Relaxed structures from a DFT study of interstitial W inside the layer in free-standing monolayer WSe2 (2H) under 2% biaxial compression

They can include metastable forms and reference structures, such as a clean host or a free molecule. Learned potentials proposed many of the starting structures, and made any amorphous part.

A slab (Se72W37, charge +2), relaxed in r2SCAN+rVV10:
109
Lattice="19.3992 0 0 -9.6996 16.8002 0 0 0 19" pbc="T T F"
Se 0 2.098 7.655
Se -6.264 12.949 7.655
Se 6.264 12.949 7.652
Se 3.241 1.898 7.815
Se 6.476 1.871 7.812
Se 9.699 1.87 7.806
Se 12.923 1.871 7.812
Se 16.158 1.899 7.815
Se -1.639 4.735 7.805
Se 1.639 4.735 7.805
Se 4.861 4.674 7.805
Se 8.087 4.663 7.806
Se 11.312 4.663 7.806
Se 14.538 4.675 7.805
Se -3.226 7.469 7.8
Se 0 7.482 7.804
Se 3.226 7.469 7.799
Se 6.464 7.451 7.804
Se 9.7 7.454 7.812
Se 12.935 7.451 7.805
Se -4.801 10.211 7.805
Se 4.801 10.211 7.803
Se 8.059 10.241 7.815
Se 11.341 10.241 7.816
Se -1.602 10.257 7.804
Se 1.602 10.257 7.803
Se -3.162 13.05 7.805
Se 3.161 13.05 7.804
Se 9.701 13.019 7.83
Se 0 13.058 7.799
Se -8.043 15.889 7.832
Se -4.817 15.856 7.815
Se -1.603 15.871 7.805
Se 1.603 15.871 7.804
Se 4.817 15.857 7.814
Se 8.043 15.89 7.83
W 3.296 0.035 9.501
W 9.7 0.007 9.501
W 16.103 0.035 9.5
W -0.001 0.546 9.501
W 4.858 2.817 9.501
W 8.089 2.802 9.501
W 11.31 2.802 9.501
W 14.54 2.817 9.501
W -1.613 2.881 9.501
W 1.613 2.881 9.501
W 0 5.632 9.501
W 3.253 5.626 9.501
W 6.474 5.594 9.501
W 9.7 5.591 9.501
W 12.925 5.594 9.501
W 16.146 5.626 9.501
W -1.614 8.4 9.501
W 1.614 8.4 9.501
W 4.836 8.368 9.5
W 8.072 8.382 9.5
W 11.328 8.382 9.501
W 14.564 8.368 9.501
W 9.7 11.127 9.5
W -6.393 11.161 9.501
W -3.205 11.182 9.501
W 0 11.196 9.501
W 3.204 11.182 9.5
W 6.393 11.161 9.5
W -7.609 13.724 9.501
W 7.608 13.724 9.499
W -4.781 13.955 9.501
W -1.583 14.002 9.501
W 1.583 14.002 9.501
W 4.78 13.954 9.499
W 9.699 14.932 9.5
W -3.213 16.797 9.501
W 3.213 16.797 9.5
Se 3.241 1.898 11.187
Se 6.476 1.871 11.19
Se 9.7 1.87 11.196
Se 12.923 1.871 11.189
Se 16.157 1.898 11.186
Se -1.639 4.735 11.198
Se 1.639 4.735 11.198
Se 4.861 4.675 11.197
Se 8.087 4.663 11.195
Se 11.312 4.663 11.196
Se 14.538 4.674 11.197
Se -3.226 7.469 11.203
Se 0 7.482 11.198
Se 3.227 7.47 11.202
Se 6.464 7.451 11.197
Se 9.699 7.454 11.19
Se 12.935 7.451 11.197
Se -4.801 10.211 11.198
Se 4.801 10.212 11.196
Se 8.059 10.242 11.185
Se 11.34 10.242 11.186
Se -1.602 10.257 11.198
Se 1.602 10.257 11.198
Se 9.699 13.019 11.171
Se -3.162 13.05 11.198
Se 0 13.058 11.203
Se 3.162 13.05 11.196
Se -8.043 15.889 11.17
Se -4.817 15.856 11.187
Se -1.603 15.871 11.197
Se 1.603 15.871 11.197
Se 4.817 15.856 11.186
Se 8.042 15.888 11.17
Se 0 2.098 11.347
Se -6.265 12.949 11.348
Se 6.265 12.949 11.346

A slab (Se72W37, charge +2), relaxed in r2SCAN+rVV10:
109
Lattice="19.3992 0 0 -9.6996 16.8002 0 0 0 19" pbc="T T F"
Se -0.026 2.235 7.446
Se -7.781 15.667 7.446
Se 7.835 15.728 7.513
Se 6.458 1.873 7.799
Se 9.693 1.874 7.809
Se 12.919 1.877 7.798
Se 16.162 1.892 7.838
Se -1.649 4.72 7.833
Se 1.635 4.717 7.807
Se 4.846 4.663 7.799
Se 8.075 4.667 7.811
Se 11.306 4.672 7.807
Se 14.534 4.677 7.805
Se -3.24 7.49 7.801
Se -0.001 7.49 7.804
Se 3.236 7.482 7.811
Se 6.465 7.465 7.809
Se 9.694 7.463 7.807
Se 12.925 7.467 7.807
Se -4.837 10.257 7.801
Se -1.611 10.275 7.807
Se 1.62 10.279 7.806
Se 4.847 10.269 7.806
Se 8.081 10.257 7.798
Se 11.314 10.256 7.805
Se -6.44 13.02 7.833
Se 6.471 13.048 7.837
Se -3.218 13.062 7.804
Se 0.009 13.071 7.806
Se 3.232 13.071 7.797
Se 9.715 13.058 7.838
Se -4.801 15.866 7.807
Se -1.606 15.868 7.811
Se 1.613 15.871 7.806
Se 4.831 15.887 7.837
Se 3.188 1.846 7.89
W 0.066 0.043 8.339
W 6.475 0.014 9.5
W 9.703 0.007 9.5
W 12.909 0.025 9.499
W -1.573 2.809 9.5
W 4.865 2.813 9.5
W 8.073 2.798 9.5
W 11.311 2.807 9.5
W 14.521 2.811 9.5
W 1.483 2.858 9.5
W 0.009 5.627 9.5
W 3.245 5.609 9.5
W 6.455 5.6 9.5
W 9.692 5.601 9.5
W 12.922 5.605 9.5
W 16.136 5.638 9.5
W -1.62 8.413 9.5
W 1.615 8.418 9.5
W 4.853 8.407 9.5
W 8.083 8.4 9.5
W 11.311 8.396 9.5
W 14.544 8.402 9.5
W -3.228 11.199 9.5
W 0.004 11.208 9.5
W 3.236 11.213 9.5
W 6.471 11.174 9.5
W 9.692 11.178 9.5
W 12.947 11.163 9.5
W -8.059 14.041 9.5
W -4.824 14.003 9.5
W -1.606 13.997 9.5
W 1.625 14.003 9.5
W 4.832 13.995 9.5
W 8.107 14.061 9.5
W -6.488 16.663 9.5
W 6.527 16.796 9.499
W 0.066 0.043 10.661
Se 3.188 1.846 11.11
Se 6.458 1.872 11.201
Se 9.694 1.873 11.191
Se 12.919 1.877 11.202
Se 16.162 1.892 11.161
Se -1.649 4.72 11.167
Se 1.635 4.717 11.193
Se 4.846 4.663 11.201
Se 8.075 4.667 11.189
Se 11.306 4.672 11.192
Se 14.534 4.677 11.194
Se -3.24 7.49 11.199
Se -0.001 7.49 11.195
Se 3.236 7.482 11.188
Se 6.465 7.466 11.191
Se 9.695 7.463 11.192
Se 12.925 7.467 11.193
Se -4.837 10.257 11.199
Se -1.611 10.275 11.192
Se 1.62 10.28 11.193
Se 4.847 10.269 11.194
Se 8.081 10.257 11.201
Se 11.314 10.256 11.194
Se -6.44 13.02 11.166
Se 6.471 13.048 11.162
Se -3.218 13.061 11.195
Se 0.009 13.071 11.193
Se 3.232 13.071 11.202
Se 9.715 13.058 11.162
Se -4.801 15.865 11.193
Se -1.606 15.868 11.188
Se 1.613 15.871 11.193
Se 4.831 15.887 11.162
Se 7.835 15.728 11.486
Se -0.026 2.236 11.554
Se -7.781 15.667 11.553

A slab (Se72W37, charge +2, net moment 2 μB), relaxed in r2SCAN+rVV10:
109
Lattice="19.3992 0 0 -9.6996 16.8002 0 0 0 19" pbc="T T F"
Se 0 2.206 7.467
Se -7.789 15.699 7.467
Se 7.791 15.699 7.467
Se 6.474 1.874 7.801
Se 9.7 1.872 7.809
Se 12.927 1.874 7.801
Se -1.641 4.702 7.827
Se 1.642 4.702 7.827
Se 4.859 4.671 7.801
Se 8.086 4.67 7.809
Se 11.314 4.67 7.809
Se 14.542 4.671 7.801
Se -3.236 7.48 7.806
Se 0.001 7.48 7.803
Se 3.237 7.48 7.806
Se 6.47 7.466 7.809
Se 9.7 7.465 7.809
Se 12.93 7.466 7.809
Se -4.841 10.26 7.806
Se -1.614 10.27 7.807
Se 1.615 10.27 7.807
Se 4.842 10.26 7.806
Se 8.085 10.26 7.801
Se 11.315 10.26 7.801
Se -6.45 13.03 7.827
Se 6.451 13.03 7.827
Se -3.223 13.062 7.803
Se 0.001 13.066 7.807
Se 3.224 13.062 7.803
Se -4.808 15.874 7.827
Se -1.604 15.865 7.806
Se 1.605 15.865 7.806
Se 4.809 15.874 7.827
Se 3.23 1.866 7.855
Se 16.17 1.866 7.855
Se 9.7 13.072 7.855
W 0.001 0.001 8.338
W 6.494 0.014 9.5
W 9.7 0.005 9.5
W 12.906 0.014 9.5
W -1.547 2.802 9.5
W 1.548 2.802 9.5
W 4.873 2.815 9.5
W 8.084 2.803 9.5
W 11.317 2.803 9.5
W 14.527 2.815 9.5
W 0.001 5.622 9.5
W 3.258 5.619 9.5
W 6.469 5.601 9.5
W 9.7 5.602 9.5
W 12.932 5.601 9.5
W 16.142 5.619 9.5
W -1.615 8.406 9.5
W 1.616 8.406 9.5
W 4.853 8.4 9.5
W 8.085 8.4 9.5
W 11.315 8.4 9.5
W 14.547 8.4 9.5
W -3.228 11.2 9.5
W 0.001 11.202 9.5
W 3.229 11.2 9.5
W 6.464 11.172 9.5
W 9.7 11.176 9.5
W 12.936 11.172 9.5
W -4.831 13.991 9.5
W -1.613 13.998 9.5
W 1.614 13.998 9.5
W 4.832 13.991 9.5
W -8.047 14.061 9.5
W 8.048 14.061 9.5
W -6.5 16.741 9.5
W 6.501 16.741 9.5
W 0.001 0.002 10.66
Se 3.23 1.866 11.145
Se 16.17 1.866 11.145
Se 9.7 13.072 11.145
Se 6.474 1.874 11.2
Se 9.7 1.872 11.192
Se 12.927 1.874 11.2
Se -1.641 4.702 11.173
Se 1.642 4.701 11.173
Se 4.859 4.671 11.2
Se 8.086 4.67 11.192
Se 11.314 4.67 11.192
Se 14.542 4.671 11.2
Se -3.236 7.48 11.194
Se 0.001 7.48 11.198
Se 3.237 7.48 11.194
Se 6.47 7.466 11.192
Se 9.7 7.465 11.192
Se 12.93 7.466 11.192
Se -4.841 10.26 11.195
Se -1.614 10.27 11.193
Se 1.615 10.27 11.193
Se 4.842 10.26 11.194
Se 8.085 10.26 11.2
Se 11.315 10.26 11.2
Se -6.45 13.03 11.173
Se 6.451 13.03 11.173
Se -3.223 13.062 11.198
Se 0.001 13.066 11.193
Se 3.224 13.062 11.198
Se -4.808 15.874 11.173
Se -1.604 15.865 11.195
Se 1.606 15.865 11.195
Se 4.809 15.874 11.173
Se 0 2.206 11.532
Se -7.79 15.699 11.533
Se 7.791 15.699 11.532

A slab (Se72W37), relaxed in r2SCAN+rVV10:
109
Lattice="19.3992 0 0 -9.6996 16.8002 0 0 0 19" pbc="T T F"
Se 0.001 2.223 7.506
Se -7.772 15.69 7.504
Se 7.777 15.691 7.506
Se 6.472 1.872 7.811
Se 9.702 1.87 7.819
Se 12.931 1.872 7.812
Se -1.64 4.715 7.833
Se 1.644 4.715 7.833
Se 4.857 4.669 7.812
Se 8.087 4.669 7.818
Se 11.316 4.669 7.818
Se 14.546 4.668 7.812
Se -3.233 7.483 7.813
Se 0.002 7.488 7.809
Se 3.238 7.483 7.814
Se 6.471 7.466 7.819
Se 9.702 7.465 7.818
Se 12.933 7.466 7.819
Se -4.835 10.257 7.812
Se -1.61 10.269 7.816
Se 1.616 10.269 7.817
Se 4.84 10.258 7.813
Se 8.087 10.263 7.811
Se 11.316 10.263 7.81
Se -6.436 13.021 7.831
Se 6.44 13.022 7.831
Se -3.213 13.057 7.807
Se 0.003 13.063 7.816
Se 3.218 13.058 7.808
Se -4.793 15.866 7.831
Se -1.599 15.862 7.812
Se 1.605 15.862 7.813
Se 4.798 15.867 7.833
Se 3.225 1.862 7.853
Se 16.177 1.863 7.853
Se 9.702 13.079 7.853
W 0.004 0 8.368
W 6.503 0.008 9.505
W 9.702 0 9.507
W 12.901 0.008 9.506
W -1.558 2.822 9.503
W 1.56 2.822 9.502
W 4.864 2.808 9.504
W 8.084 2.802 9.507
W 11.319 2.803 9.507
W 14.539 2.808 9.505
W 0.002 5.639 9.506
W 3.258 5.627 9.506
W 6.47 5.6 9.507
W 9.702 5.601 9.508
W 12.934 5.6 9.507
W 16.145 5.627 9.506
W -4.847 8.401 9.507
W -1.612 8.408 9.508
W 1.617 8.409 9.508
W 4.851 8.401 9.508
W 8.087 8.401 9.507
W 11.317 8.401 9.507
W -3.223 11.199 9.506
W 0.003 11.201 9.508
W 3.228 11.199 9.508
W 6.458 11.169 9.506
W 9.702 11.187 9.504
W 12.946 11.168 9.504
W -8.033 14.041 9.501
W -4.814 13.982 9.503
W -1.609 13.995 9.506
W 1.613 13.996 9.507
W 4.819 13.982 9.505
W 8.037 14.041 9.502
W -6.474 16.739 9.501
W 6.479 16.742 9.502
W 0.005 -0.001 10.631
Se 3.223 1.86 11.151
Se 6.47 1.871 11.2
Se 9.701 1.87 11.195
Se 12.933 1.871 11.201
Se 16.179 1.861 11.153
Se -1.64 4.712 11.177
Se 1.644 4.711 11.177
Se 4.856 4.666 11.2
Se 8.086 4.668 11.197
Se 11.317 4.669 11.197
Se 14.547 4.667 11.201
Se -3.234 7.482 11.201
Se 0.002 7.485 11.206
Se 3.238 7.481 11.202
Se 6.471 7.466 11.196
Se 9.702 7.467 11.196
Se 12.933 7.467 11.195
Se -4.837 10.259 11.2
Se -1.612 10.27 11.199
Se 1.616 10.27 11.2
Se 4.842 10.259 11.201
Se 8.089 10.265 11.2
Se 11.316 10.265 11.199
Se -6.438 13.023 11.174
Se 6.443 13.024 11.176
Se -3.215 13.059 11.204
Se 0.002 13.065 11.199
Se 3.22 13.059 11.205
Se 9.702 13.082 11.15
Se -4.796 15.867 11.175
Se -1.601 15.863 11.2
Se 1.606 15.863 11.201
Se 4.801 15.867 11.176
Se 0.001 2.22 11.496
Se -7.772 15.69 11.496
Se 7.779 15.692 11.496

A slab (Se72W37, charge +1, net moment 1 μB), relaxed in r2SCAN+rVV10:
109
Lattice="19.3992 0 0 -9.6996 16.8002 0 0 0 19" pbc="T T F"
Se -0.004 2.248 7.467
Se -7.797 15.685 7.493
Se 7.809 15.697 7.504
Se 6.466 1.872 7.801
Se 9.699 1.871 7.812
Se 12.931 1.873 7.801
Se -1.643 4.726 7.824
Se 1.643 4.725 7.82
Se 4.853 4.666 7.806
Se 8.083 4.667 7.811
Se 11.314 4.667 7.811
Se 14.544 4.669 7.806
Se -3.237 7.488 7.807
Se 0.001 7.492 7.806
Se 3.238 7.486 7.809
Se 6.468 7.464 7.811
Se 9.699 7.461 7.809
Se 12.931 7.465 7.811
Se -4.839 10.259 7.804
Se -1.613 10.275 7.81
Se 1.617 10.276 7.81
Se 4.842 10.261 7.805
Se 8.084 10.255 7.804
Se 11.316 10.255 7.805
Se -6.448 13.025 7.836
Se 6.455 13.03 7.837
Se -3.22 13.061 7.802
Se 0.002 13.069 7.809
Se 3.225 13.063 7.802
Se 9.702 13.054 7.833
Se -4.808 15.87 7.822
Se -1.607 15.866 7.81
Se 1.61 15.866 7.809
Se 4.815 15.874 7.827
Se 3.208 1.864 7.866
Se 16.184 1.871 7.858
W 0.013 0.046 8.35
W 6.487 0.014 9.5
W 9.701 0.003 9.501
W 12.912 0.016 9.501
W -1.548 2.841 9.501
W 1.533 2.849 9.501
W 4.866 2.807 9.501
W 8.079 2.8 9.501
W 11.319 2.801 9.501
W 14.532 2.808 9.501
W 0.002 5.635 9.502
W 3.253 5.626 9.502
W 6.465 5.599 9.501
W 9.699 5.598 9.501
W 12.932 5.6 9.501
W 16.144 5.63 9.501
W -4.852 8.403 9.501
W -1.617 8.414 9.502
W 1.618 8.415 9.502
W 4.853 8.404 9.501
W 8.086 8.395 9.501
W 11.314 8.395 9.5
W -3.23 11.202 9.501
W 0.002 11.206 9.502
W 3.233 11.204 9.501
W 6.46 11.166 9.5
W 9.699 11.179 9.499
W 12.943 11.163 9.5
W -8.077 14.031 9.499
W -4.819 13.993 9.5
W -1.613 13.996 9.501
W 1.617 13.998 9.501
W 4.824 13.993 9.5
W 8.085 14.035 9.499
W -6.496 16.718 9.499
W 6.503 16.739 9.5
W 0.013 0.045 10.645
Se 3.208 1.863 11.134
Se 16.184 1.87 11.143
Se 6.466 1.871 11.2
Se 9.699 1.871 11.19
Se 12.931 1.873 11.2
Se -1.644 4.725 11.179
Se 1.643 4.724 11.183
Se 4.854 4.666 11.197
Se 8.083 4.667 11.19
Se 11.314 4.667 11.191
Se 14.544 4.669 11.196
Se -3.238 7.488 11.196
Se 0 7.492 11.198
Se 3.239 7.486 11.195
Se 6.469 7.464 11.191
Se 9.699 7.461 11.192
Se 12.93 7.465 11.191
Se -4.84 10.26 11.197
Se -1.614 10.276 11.193
Se 1.617 10.276 11.194
Se 4.843 10.262 11.197
Se 8.084 10.256 11.196
Se 11.316 10.255 11.195
Se -6.449 13.026 11.163
Se 6.455 13.031 11.163
Se -3.221 13.062 11.2
Se 0.002 13.069 11.194
Se 3.225 13.064 11.2
Se 9.702 13.055 11.166
Se -4.809 15.87 11.178
Se -1.607 15.866 11.191
Se 1.61 15.867 11.192
Se 4.816 15.874 11.174
Se -0.004 2.246 11.533
Se -7.798 15.685 11.505
Se 7.81 15.697 11.495

A slab (Se72W37, charge +2), relaxed in HSE06:
109
Lattice="19.3288 0 0 -9.6644 16.7392 0 0 0 19" pbc="T T F"
Se -0.001 2.097 7.664
Se -6.233 12.893 7.664
Se 6.233 12.894 7.665
Se 3.23 1.89 7.817
Se 6.452 1.861 7.813
Se 9.663 1.861 7.807
Se 12.874 1.861 7.814
Se 16.096 1.891 7.817
Se 8.057 4.643 7.808
Se 11.269 4.643 7.808
Se -1.634 4.718 7.805
Se 1.633 4.719 7.805
Se 4.843 4.656 7.807
Se 14.483 4.656 7.806
Se -3.215 7.439 7.8
Se 3.214 7.44 7.801
Se 6.439 7.421 7.808
Se 9.663 7.424 7.815
Se 12.888 7.42 7.807
Se 0 7.453 7.804
Se -4.781 10.168 7.805
Se -1.596 10.216 7.804
Se 1.595 10.216 7.805
Se 4.78 10.169 7.806
Se 8.028 10.2 7.819
Se 11.299 10.2 7.819
Se -3.147 12.997 7.804
Se -0.001 13.006 7.8
Se 3.146 12.998 7.805
Se 9.664 12.968 7.84
Se -8.014 15.829 7.838
Se -4.799 15.796 7.816
Se -1.597 15.81 7.805
Se 1.595 15.809 7.806
Se 4.796 15.796 7.817
Se 8.011 15.828 7.84
W 3.287 0.034 9.499
W 9.663 0.004 9.498
W 16.038 0.036 9.5
W -0.001 0.54 9.5
W 4.84 2.805 9.499
W 8.059 2.789 9.499
W 11.267 2.789 9.499
W 14.486 2.806 9.499
W -1.612 2.873 9.499
W 1.61 2.873 9.499
W -0.001 5.611 9.499
W 3.24 5.604 9.499
W 6.449 5.571 9.5
W 9.663 5.568 9.5
W 12.877 5.571 9.499
W 16.087 5.604 9.499
W 4.816 8.334 9.5
W 8.04 8.348 9.501
W 11.287 8.348 9.5
W 14.511 8.334 9.499
W -1.608 8.366 9.499
W 1.607 8.367 9.499
W -6.367 11.11 9.5
W -3.191 11.137 9.499
W 3.19 11.137 9.499
W 6.366 11.111 9.501
W 9.664 11.078 9.502
W -0.001 11.151 9.499
W -7.581 13.671 9.501
W 7.582 13.672 9.501
W -4.756 13.901 9.499
W -1.577 13.947 9.498
W 1.575 13.947 9.499
W 4.755 13.901 9.499
W 9.665 14.874 9.501
W -3.201 16.732 9.498
W 3.198 16.732 9.499
Se 3.23 1.89 11.181
Se 6.452 1.861 11.184
Se 9.663 1.86 11.19
Se 12.874 1.861 11.184
Se 16.096 1.891 11.182
Se 8.057 4.642 11.191
Se 11.27 4.643 11.191
Se -1.635 4.719 11.193
Se 1.633 4.719 11.193
Se 4.843 4.655 11.192
Se 14.484 4.656 11.192
Se -3.214 7.439 11.197
Se 3.213 7.439 11.198
Se 6.439 7.42 11.193
Se 9.664 7.423 11.186
Se 12.889 7.42 11.192
Se -0.001 7.453 11.193
Se -4.78 10.168 11.194
Se -1.595 10.216 11.193
Se 1.594 10.216 11.194
Se 4.779 10.169 11.194
Se 8.027 10.199 11.184
Se 11.3 10.199 11.183
Se -3.146 12.997 11.193
Se -0.001 13.006 11.197
Se 3.145 12.998 11.193
Se 9.663 12.968 11.163
Se -8.014 15.829 11.162
Se -4.798 15.796 11.181
Se -1.597 15.81 11.191
Se 1.594 15.81 11.192
Se 4.795 15.796 11.182
Se 8.009 15.828 11.16
Se -0.002 2.098 11.335
Se -6.232 12.893 11.336
Se 6.232 12.894 11.336

A slab (Se72W37, charge +1, net moment 1 μB), relaxed in HSE06:
109
Lattice="19.3288 0 0 -9.6644 16.7392 0 0 0 19" pbc="T T F"
Se -0.006 2.244 7.476
Se -7.762 15.62 7.501
Se 7.776 15.634 7.511
Se 6.442 1.862 7.805
Se 9.663 1.861 7.815
Se 12.882 1.864 7.805
Se 4.835 4.646 7.808
Se 8.053 4.647 7.814
Se 11.272 4.648 7.814
Se 14.49 4.65 7.809
Se -1.638 4.707 7.825
Se 1.635 4.705 7.82
Se 6.444 7.435 7.814
Se 9.663 7.431 7.813
Se 12.883 7.435 7.814
Se -3.227 7.458 7.808
Se 0 7.464 7.806
Se 3.226 7.456 7.81
Se -4.823 10.221 7.808
Se -1.608 10.237 7.812
Se 1.611 10.237 7.811
Se 4.825 10.223 7.808
Se 8.054 10.215 7.809
Se 11.274 10.215 7.81
Se -6.426 12.976 7.842
Se -3.209 13.012 7.805
Se 0.002 13.02 7.811
Se 3.214 13.015 7.805
Se 6.433 12.982 7.842
Se 9.667 13.002 7.837
Se -4.792 15.809 7.826
Se -1.602 15.806 7.814
Se 1.605 15.807 7.813
Se 4.8 15.815 7.832
Se 3.196 1.853 7.87
Se 16.123 1.863 7.86
W 0.015 0.043 8.356
W 6.462 0.011 9.501
W 9.666 0 9.5
W 12.866 0.014 9.501
W -1.55 2.83 9.5
W 1.53 2.838 9.5
W 4.846 2.794 9.5
W 8.049 2.787 9.5
W 11.276 2.789 9.5
W 14.479 2.795 9.5
W 0.002 5.614 9.499
W 3.24 5.601 9.499
W 6.441 5.576 9.5
W 9.663 5.575 9.5
W 12.884 5.577 9.5
W 16.086 5.607 9.499
W -4.834 8.371 9.5
W -1.612 8.381 9.499
W 1.611 8.382 9.499
W 4.835 8.371 9.5
W 8.055 8.361 9.501
W 11.272 8.361 9.501
W 6.438 11.124 9.501
W 9.663 11.137 9.502
W 12.896 11.121 9.501
W -3.219 11.159 9.5
W 0.002 11.164 9.5
W 3.221 11.162 9.5
W -4.802 13.94 9.501
W -1.607 13.944 9.5
W 1.612 13.945 9.5
W 4.807 13.941 9.501
W -8.051 13.971 9.502
W 8.06 13.979 9.502
W -6.472 16.655 9.501
W 6.481 16.68 9.501
W 0.015 0.042 10.646
Se 3.195 1.854 11.131
Se 16.123 1.864 11.141
Se 6.442 1.863 11.196
Se 9.663 1.861 11.186
Se 12.882 1.864 11.196
Se 4.835 4.647 11.192
Se 8.053 4.647 11.186
Se 11.273 4.648 11.187
Se -1.637 4.707 11.173
Se 1.634 4.706 11.178
Se 14.49 4.65 11.191
Se 6.443 7.434 11.187
Se 9.663 7.431 11.189
Se 12.884 7.435 11.187
Se -3.226 7.458 11.19
Se 0 7.464 11.192
Se 3.225 7.456 11.188
Se -4.822 10.22 11.193
Se -1.608 10.236 11.188
Se 1.611 10.236 11.188
Se 4.824 10.222 11.192
Se 8.054 10.214 11.194
Se 11.275 10.214 11.193
Se -6.425 12.975 11.161
Se -3.209 13.012 11.196
Se 0.002 13.019 11.189
Se 3.213 13.014 11.196
Se 6.432 12.981 11.161
Se 9.667 13.002 11.167
Se -4.792 15.809 11.176
Se -1.602 15.806 11.187
Se 1.604 15.807 11.188
Se 4.8 15.815 11.17
Se -0.006 2.245 11.524
Se -7.761 15.62 11.502
Se 7.775 15.635 11.492

A slab (Se72W37), relaxed in HSE06:
109
Lattice="19.3288 0 0 -9.6644 16.7392 0 0 0 19" pbc="T T F"
Se -0.001 2.223 7.513
Se -7.738 15.626 7.513
Se 7.741 15.628 7.515
Se 6.445 1.864 7.808
Se 9.664 1.862 7.813
Se 12.883 1.864 7.808
Se 4.837 4.65 7.808
Se -1.636 4.696 7.83
Se 1.636 4.695 7.83
Se 8.055 4.65 7.812
Se 11.273 4.651 7.812
Se 14.491 4.65 7.807
Se 6.445 7.438 7.814
Se 9.664 7.438 7.813
Se 12.884 7.439 7.814
Se -3.224 7.454 7.808
Se 0.001 7.459 7.803
Se 3.224 7.453 7.808
Se -4.821 10.22 7.808
Se -1.607 10.231 7.81
Se 1.609 10.231 7.81
Se 4.823 10.22 7.809
Se 8.057 10.225 7.809
Se 11.273 10.225 7.809
Se -6.415 12.974 7.832
Se -3.204 13.009 7.804
Se 0.001 13.016 7.81
Se 3.206 13.01 7.804
Se 6.417 12.975 7.832
Se -4.778 15.807 7.831
Se -1.597 15.804 7.808
Se 1.598 15.804 7.808
Se 4.781 15.808 7.832
Se 3.211 1.854 7.853
Se 16.117 1.855 7.852
Se 9.665 13.03 7.854
W 0.003 0 8.372
W 6.477 0.007 9.499
W 9.665 -0.001 9.498
W 12.853 0.007 9.499
W -1.559 2.813 9.499
W 1.556 2.812 9.499
W 4.844 2.796 9.499
W 8.053 2.791 9.498
W 11.275 2.792 9.498
W 14.485 2.796 9.499
W 0 5.618 9.499
W 3.244 5.604 9.499
W 6.445 5.578 9.499
W 9.664 5.579 9.498
W 12.884 5.579 9.498
W 16.084 5.605 9.498
W -4.831 8.37 9.498
W -1.609 8.377 9.498
W 1.609 8.377 9.498
W 4.832 8.37 9.499
W 8.055 8.368 9.499
W 11.274 8.369 9.499
W 6.434 11.127 9.5
W 9.665 11.146 9.501
W 12.897 11.127 9.5
W -3.213 11.157 9.498
W 0.001 11.159 9.498
W 3.215 11.157 9.499
W -4.797 13.93 9.499
W -1.604 13.943 9.499
W 1.606 13.944 9.499
W 4.8 13.93 9.5
W -8.007 13.984 9.501
W 8.008 13.984 9.501
W -6.449 16.681 9.5
W 6.451 16.684 9.5
W 0.003 0 10.626
Se 3.212 1.854 11.146
Se 16.116 1.856 11.147
Se 9.665 13.029 11.148
Se 6.446 1.864 11.19
Se 9.664 1.862 11.183
Se 12.883 1.865 11.189
Se 4.838 4.65 11.189
Se -1.636 4.697 11.167
Se 1.635 4.696 11.167
Se 8.056 4.65 11.184
Se 11.273 4.651 11.184
Se 14.491 4.65 11.189
Se 6.445 7.438 11.184
Se 9.665 7.437 11.185
Se 12.884 7.438 11.183
Se -3.224 7.454 11.188
Se 0 7.459 11.193
Se 3.224 7.453 11.189
Se -4.82 10.22 11.189
Se -1.607 10.231 11.186
Se 1.608 10.231 11.187
Se 4.822 10.22 11.189
Se 8.057 10.224 11.191
Se 11.274 10.224 11.191
Se -6.414 12.974 11.168
Se -3.203 13.009 11.194
Se 0.001 13.015 11.187
Se 3.205 13.009 11.194
Se 6.416 12.974 11.169
Se -4.778 15.807 11.168
Se -1.596 15.804 11.189
Se 1.598 15.804 11.189
Se 4.78 15.809 11.168
Se -0.002 2.223 11.486
Se -7.737 15.628 11.487
Se 7.741 15.63 11.486
